Relaxed surfaces of Ti3Fe2Hg2 (I4/mmm)

Miller indices refer to the conventional cell with roughly a = 3.0 Å, c = 24.6 Å. A slab's termination, or an adsorbate's site, needn't be the most stable one. Unless it was free, the lattice is the bulk crystal's, which may come from another functional.

A (001) slab (4 Fe, 4 Hg and 6 Ti atoms), relaxed in r2SCAN:
14
Lattice="3.0579 0 0 0 3.0579 0 0 0 36.7023" pbc="T T F"
Hg 1.529 1.529 7.383
Ti 0 0 9.373
Fe 1.529 1.529 10.739
Ti 0 0 12.276
Fe 1.529 1.529 13.771
Ti 0 0 15.17
Hg 1.529 1.529 17.196
Hg 0 0 19.507
Ti 1.529 1.529 21.532
Fe 0 0 22.931
Ti 1.529 1.529 24.426
Fe 0 0 25.963
Ti 1.529 1.529 27.33
Hg 0 0 29.321

A (103) slab (16 Fe, 16 Hg and 24 Ti atoms), relaxed in r2SCAN:
56
Lattice="3.0579 0 0 0 25.9708 0 0 0 25.3338" pbc="T T F"
Fe 1.529 1.953 7.703
Ti 1.529 10.045 7.692
Fe 0 14.938 7.703
Ti 0 23.03 7.692
Hg 0 7.517 7.868
Hg 1.529 20.503 7.868
Hg 1.529 4.891 8.038
Hg 0 17.876 8.038
Ti 1.529 12.913 8.494
Ti 0 25.898 8.494
Ti 0 2.762 9.37
Fe 0 11.016 9.368
Ti 1.529 15.747 9.37
Fe 1.529 24.001 9.368
Ti 1.529 9.084 10.177
Ti 0 22.069 10.177
Fe 1.529 0.816 10.366
Fe 0 13.801 10.366
Hg 0 6.708 10.898
Hg 1.529 19.694 10.898
Ti 1.529 11.861 11.292
Ti 0 24.846 11.292
Hg 1.529 4.144 11.464
Hg 0 17.129 11.464
Fe 0 9.904 12.139
Fe 1.529 22.889 12.139
Ti 0 1.67 12.218
Ti 1.529 14.656 12.218
Ti 1.529 8.075 13.115
Ti 0 21.06 13.115
Fe 0 12.826 13.194
Fe 1.529 25.812 13.194
Hg 0 5.601 13.869
Hg 1.529 18.587 13.869
Ti 1.529 10.869 14.042
Ti 0 23.855 14.042
Hg 1.529 3.037 14.435
Hg 0 16.022 14.435
Fe 0 8.929 14.968
Fe 1.529 21.914 14.968
Ti 0 0.661 15.157
Ti 1.529 13.646 15.157
Ti 1.529 6.983 15.964
Fe 0 11.714 15.966
Ti 0 19.969 15.964
Fe 1.529 24.7 15.966
Ti 1.529 9.817 16.839
Ti 0 22.803 16.839
Hg 0 4.854 17.296
Hg 1.529 17.84 17.296
Hg 1.529 2.228 17.466
Hg 0 15.213 17.466
Fe 0 7.792 17.631
Ti 1.529 12.686 17.642
Fe 1.529 20.778 17.631
Ti 0 25.671 17.642

A (105) slab (20 Fe, 20 Hg and 30 Ti atoms), relaxed in r2SCAN with the first 20 atoms held:
70
Lattice="3.0579 0 0 0 28.707 0 0 0 27.6405" pbc="T T F"
Fe 0 8.309 12.041
Fe 1.529 22.663 12.041
Ti 1.529 6.21 12.526
Ti 0 20.564 12.526
Fe 0 4.111 13.012
Fe 1.529 18.465 13.012
Ti 1.529 2.124 13.568
Ti 0 16.477 13.568
Hg 1.529 13.951 13.784
Hg 0 28.304 13.784
Hg 0 11.195 13.856
Hg 1.529 25.548 13.856
Ti 1.529 8.668 14.073
Ti 0 23.022 14.073
Fe 0 6.681 14.629
Fe 1.529 21.034 14.629
Ti 1.529 4.582 15.114
Ti 0 18.935 15.114
Fe 0 2.482 15.6
Fe 1.529 16.836 15.6
Ti 1.529 9.216 7.536
Fe 0 7.291 8.038
Fe 1.529 21.649 8.078
Hg 0 14.293 8.205
Hg 1.529 28.646 8.187
Ti 1.529 5.328 8.346
Hg 0 2.724 8.372
Hg 1.529 17.086 8.362
Ti 0 19.671 8.363
Ti 1.529 11.807 8.961
Ti 0 26.17 8.952
Fe 0 9.828 9.433
Fe 1.529 24.255 9.479
Ti 0 22.176 10.036
Ti 1.529 7.785 10.06
Fe 0 5.694 10.445
Fe 1.529 20.084 10.457
Ti 0 18.141 10.839
Ti 1.529 3.764 10.858
Hg 0 1.307 11.133
Hg 1.529 15.681 11.14
Hg 0 13.006 11.192
Hg 1.529 27.363 11.176
Ti 1.529 10.421 11.431
Ti 0 24.794 11.408
Ti 1.529 0.351 16.233
Ti 0 14.725 16.209
Hg 1.529 12.139 16.449
Hg 0 9.465 16.5
Hg 1.529 23.838 16.508
Hg 0 26.489 16.463
Ti 1.529 7.005 16.801
Ti 0 21.381 16.783
Fe 0 5.062 17.183
Fe 1.529 19.451 17.195
Ti 1.529 2.97 17.604
Ti 0 17.36 17.58
Fe 0 0.891 18.163
Fe 1.529 15.318 18.208
Ti 0 13.338 18.679
Ti 1.529 27.682 18.687
Ti 1.529 5.474 19.277
Hg 0 8.06 19.279
Ti 0 19.817 19.294
Hg 1.529 22.421 19.268
Hg 1.529 10.852 19.436
Hg 0 25.207 19.453
Fe 0 3.497 19.562
Fe 1.529 17.855 19.603
Ti 0 15.929 20.105

A (104) slab (20 Fe, 20 Hg and 30 Ti atoms, net moment 1.2 μB), relaxed in r2SCAN with the first 25 atoms held:
70
Lattice="3.0579 0 0 0 27.2018 0 0 0 28.2967" pbc="T T F"
Hg 0 2.325 11.963
Fe 0 9.457 12.13
Fe 1.529 19.658 12.13
Hg 1.529 26.79 12.297
Ti 1.529 7.413 12.813
Ti 0 24.295 12.753
Ti 0 17.733 12.873
Hg 1.529 15.238 13.328
Fe 0 5.37 13.496
Fe 1.529 22.37 13.495
Hg 0 12.502 13.662
Ti 1.529 10.007 14.118
Ti 1.529 3.445 14.238
Ti 0 20.327 14.178
Hg 0 0.95 14.694
Fe 0 8.082 14.861
Fe 1.529 18.283 14.861
Hg 1.529 25.415 15.028
Ti 1.529 6.038 15.544
Ti 0 22.92 15.484
Ti 0 16.358 15.604
Hg 1.529 13.863 16.06
Fe 0 3.995 16.227
Fe 1.529 20.995 16.227
Hg 0 11.127 16.394
Ti 1.529 9.876 7.551
Hg 0 14.951 7.679
Hg 1.529 17.682 7.672
Ti 0 20.263 7.708
Fe 0 8.012 8.244
Fe 1.529 25.133 8.289
Ti 1.529 12.585 8.7
Ti 1.529 6.09 8.765
Ti 0 23.032 8.848
Hg 1.529 0.852 9.001
Hg 0 3.518 9.039
Fe 0 10.677 9.382
Fe 1.529 21.045 9.485
Ti 0 25.757 10.03
Ti 0 19.048 10.074
Ti 1.529 8.718 10.208
Hg 1.529 16.616 10.563
Fe 0 6.677 10.806
Hg 0 14.002 10.799
Fe 1.529 23.699 10.798
Ti 1.529 11.474 11.318
Ti 1.529 4.786 11.416
Ti 0 21.654 11.507
Ti 0 19.003 16.849
Ti 1.529 1.967 17.038
Ti 1.529 8.65 16.954
Fe 0 6.737 17.545
Fe 1.529 16.961 17.558
Hg 0 26.675 17.619
Hg 1.529 24.062 17.795
Ti 1.529 4.688 18.178
Ti 0 14.903 18.326
Ti 0 21.619 18.27
Fe 0 2.657 18.887
Fe 1.529 19.619 18.87
Hg 0 9.922 19.333
Hg 1.529 12.602 19.338
Ti 0 17.627 19.509
Ti 1.529 7.363 19.568
Ti 1.529 0.906 19.724
Fe 0 5.412 20.066
Fe 1.529 15.528 20.067
Ti 0 20.401 20.641
Hg 1.529 22.979 20.687
Hg 0 25.715 20.699

A (101) slab (16 Fe, 16 Hg and 24 Ti atoms), relaxed in r2SCAN:
56
Lattice="3.0579 0 0 0 24.4883 0 0 0 26.4567" pbc="T T F"
Hg 1.529 4.413 7.441
Hg 0 16.657 7.441
Fe 1.529 1.5 7.629
Fe 0 13.744 7.629
Ti 1.529 9.059 8.551
Ti 0 21.303 8.551
Ti 1.529 11.945 8.822
Ti 0 24.189 8.822
Hg 0 6.652 9.022
Hg 1.529 18.896 9.022
Ti 0 2.616 9.124
Ti 1.529 14.86 9.124
Fe 0 10.274 10.056
Fe 1.529 22.518 10.056
Fe 1.529 0.954 10.491
Fe 0 13.198 10.491
Hg 1.529 4.427 10.828
Hg 0 16.671 10.828
Ti 1.529 8.539 11.197
Ti 0 20.783 11.197
Ti 1.529 11.488 11.784
Ti 0 23.732 11.784
Ti 0 2.164 12.126
Ti 1.529 14.409 12.126
Hg 0 6.42 12.512
Hg 1.529 18.664 12.512
Fe 0 9.742 12.983
Fe 1.529 21.986 12.983
Fe 1.529 0.593 13.473
Fe 0 12.838 13.473
Hg 1.529 3.915 13.944
Hg 0 16.159 13.944
Ti 1.529 8.171 14.331
Ti 0 20.415 14.331
Ti 1.529 11.091 14.673
Ti 0 23.336 14.673
Ti 0 1.796 15.26
Ti 1.529 14.04 15.26
Hg 0 5.908 15.628
Hg 1.529 18.152 15.628
Fe 0 9.381 15.966
Fe 1.529 21.625 15.966
Fe 1.529 0.061 16.401
Fe 0 12.305 16.401
Ti 1.529 7.719 17.332
Ti 0 19.963 17.332
Hg 1.529 3.683 17.435
Hg 0 15.927 17.435
Ti 1.529 10.634 17.635
Ti 0 22.878 17.635
Ti 0 1.276 17.905
Ti 1.529 13.52 17.905
Fe 0 8.835 18.827
Fe 1.529 21.079 18.827
Hg 0 5.922 19.016
Hg 1.529 18.166 19.016

A (107) slab (20 Fe, 20 Hg and 30 Ti atoms), relaxed in r2SCAN with the first 28 atoms held:
70
Lattice="3.0579 0 0 0 32.3807 0 0 0 26.1723" pbc="T T F"
Ti 0 0.157 11.564
Ti 1.529 16.348 11.564
Hg 1.529 2.686 11.754
Fe 0 14.297 11.795
Hg 0 18.877 11.754
Fe 1.529 30.488 11.795
Ti 1.529 12.148 11.939
Ti 0 28.338 11.939
Hg 0 5.418 12.124
Fe 0 9.998 12.083
Hg 1.529 21.609 12.124
Fe 1.529 26.188 12.083
Ti 1.529 7.947 12.314
Ti 0 24.138 12.314
Ti 1.529 14.326 13.859
Ti 0 30.517 13.859
Hg 1.529 0.665 14.049
Hg 0 16.855 14.049
Fe 0 12.276 14.09
Fe 1.529 28.466 14.09
Ti 1.529 10.126 14.233
Ti 0 26.316 14.233
Hg 0 3.397 14.418
Fe 0 7.976 14.377
Hg 1.529 19.587 14.418
Fe 1.529 24.167 14.377
Ti 1.529 5.926 14.608
Ti 0 22.116 14.608
Hg 0 9.547 7.453
Hg 1.529 25.72 7.497
Ti 0 32.127 7.517
Ti 1.529 12.008 7.709
Fe 0 13.978 7.721
Ti 0 28.195 7.678
Fe 1.529 30.142 7.695
Hg 1.529 4.603 9.075
Hg 0 20.762 9.081
Ti 0 2.04 9.321
Ti 1.529 18.203 9.31
Fe 1.529 0.012 9.489
Fe 0 16.269 9.557
Hg 0 7.326 9.684
Ti 1.529 14.111 9.732
Hg 1.529 23.483 9.668
Ti 0 30.255 9.748
Fe 0 11.97 9.827
Fe 1.529 28.127 9.809
Ti 1.529 9.916 9.993
Ti 0 26.072 10.016
Ti 1.529 12.392 16.157
Ti 0 28.548 16.18
Fe 1.529 26.493 16.346
Ti 1.529 8.208 16.425
Fe 0 10.337 16.363
Ti 0 24.352 16.44
Hg 0 14.981 16.504
Hg 1.529 31.137 16.488
Fe 1.529 22.194 16.615
Fe 0 6.071 16.683
Ti 1.529 4.043 16.852
Ti 0 20.26 16.862
Hg 0 1.48 17.097
Hg 1.529 17.701 17.091
Fe 0 8.322 18.478
Ti 1.529 10.269 18.494
Fe 1.529 24.485 18.452
Ti 0 26.455 18.464
Ti 1.529 6.336 18.656
Hg 0 12.744 18.676
Hg 1.529 28.915 18.719

A (105) slab (20 Fe, 20 Hg and 30 Ti atoms), relaxed in r2SCAN with the first 26 atoms held:
70
Lattice="3.0579 0 0 0 28.707 0 0 0 27.155" pbc="T T F"
Fe 1.529 3.728 11.555
Fe 0 18.081 11.555
Ti 0 1.629 12.041
Ti 1.529 15.982 12.041
Fe 0 13.883 12.526
Fe 1.529 28.236 12.526
Ti 1.529 11.896 13.082
Ti 0 26.249 13.082
Hg 0 9.369 13.299
Hg 1.529 23.723 13.299
Hg 1.529 6.613 13.371
Hg 0 20.967 13.371
Ti 0 4.086 13.587
Ti 1.529 18.44 13.587
Fe 1.529 2.099 14.143
Fe 0 16.453 14.143
Ti 0 0 14.629
Ti 1.529 14.354 14.629
Fe 0 12.254 15.114
Fe 1.529 26.608 15.114
Ti 1.529 10.267 15.67
Ti 0 24.621 15.67
Hg 0 7.74 15.887
Hg 1.529 22.094 15.887
Hg 1.529 4.984 15.959
Hg 0 19.338 15.959
Fe 1.529 2.716 7.598
Fe 0 17.07 7.598
Hg 1.529 9.724 7.732
Hg 0 24.078 7.732
Ti 0 0.741 7.863
Hg 0 12.521 7.866
Ti 1.529 15.095 7.863
Hg 1.529 26.875 7.866
Ti 0 7.263 8.51
Ti 1.529 21.616 8.51
Fe 1.529 5.291 8.945
Fe 0 19.645 8.945
Ti 0 3.232 9.554
Ti 1.529 17.586 9.554
Fe 1.529 1.145 9.967
Fe 0 15.499 9.967
Ti 1.529 13.566 10.352
Ti 0 27.919 10.352
Hg 0 11.113 10.65
Hg 1.529 25.466 10.65
Hg 1.529 8.449 10.732
Hg 0 22.802 10.732
Ti 0 5.866 10.897
Ti 1.529 20.219 10.897
Ti 0 2.486 16.267
Ti 1.529 16.84 16.267
Fe 1.529 0.552 16.7
Fe 0 14.906 16.7
Ti 1.529 12.828 17.115
Ti 0 27.182 17.115
Fe 0 10.778 17.714
Fe 1.529 25.132 17.714
Ti 1.529 8.803 18.193
Ti 0 23.157 18.193
Hg 1.529 3.548 18.725
Hg 0 17.901 18.725
Ti 0 0.943 18.797
Ti 1.529 15.297 18.797
Hg 0 6.316 18.852
Hg 1.529 20.67 18.852
Fe 0 13.328 19.131
Fe 1.529 27.682 19.131
Ti 1.529 11.37 19.615
Ti 0 25.723 19.615

A (106) slab (20 Fe, 20 Hg and 30 Ti atoms), relaxed in r2SCAN with the first 24 atoms held:
70
Lattice="3.0579 0 0 0 30.4459 0 0 0 26.7409" pbc="T T F"
Fe 1.529 0.29 11.235
Ti 0 28.603 11.54
Fe 1.529 26.47 11.846
Ti 1.529 16.619 12.07
Hg 0 19.155 12.069
Hg 1.529 21.907 12.232
Ti 0 24.443 12.231
Fe 0 14.592 12.455
Ti 1.529 12.459 12.76
Fe 0 10.326 13.066
Ti 0 0.475 13.29
Hg 1.529 3.011 13.289
Hg 0 5.763 13.452
Ti 1.529 8.299 13.451
Fe 1.529 28.893 13.675
Ti 0 26.76 13.981
Fe 1.529 24.628 14.286
Ti 1.529 14.776 14.51
Hg 0 17.312 14.509
Hg 1.529 20.064 14.672
Ti 0 22.6 14.671
Fe 0 12.749 14.895
Ti 1.529 10.616 15.201
Fe 0 8.483 15.506
Hg 1.529 25.578 7.269
Ti 0 28.016 7.665
Fe 0 18.109 7.822
Hg 1.529 6.62 7.925
Ti 1.529 15.993 8.014
Hg 0 9.353 8.339
Ti 0 4.073 8.366
Fe 0 13.897 8.355
Ti 1.529 11.926 8.521
Fe 1.529 2.263 9.037
Hg 0 20.952 9.075
Ti 0 0.058 9.161
Fe 1.529 28.338 9.501
Ti 1.529 18.506 9.641
Hg 1.529 23.577 9.645
Ti 0 26.186 9.788
Fe 0 16.35 10.046
Ti 1.529 14.221 10.401
Fe 0 12.113 10.642
Hg 1.529 4.976 10.716
Ti 0 2.416 10.918
Hg 0 7.639 10.944
Ti 1.529 10.135 10.93
Hg 1.529 1.135 15.797
Ti 1.529 6.358 15.822
Ti 0 29.084 15.811
Hg 0 3.798 16.027
Fe 1.529 27.107 16.099
Ti 0 24.998 16.34
Fe 1.529 22.869 16.695
Ti 1.529 13.033 16.954
Hg 0 15.642 17.096
Ti 0 20.713 17.1
Fe 0 10.881 17.24
Ti 1.529 8.715 17.581
Fe 0 6.511 17.703
Hg 1.529 18.267 17.665
Ti 0 27.294 18.22
Ti 1.529 4.702 18.377
Fe 1.529 25.322 18.387
Hg 1.529 29.868 18.401
Ti 0 23.226 18.726
Hg 0 2.155 18.817
Fe 1.529 21.11 18.918
Ti 1.529 11.204 19.076
Hg 0 13.641 19.473
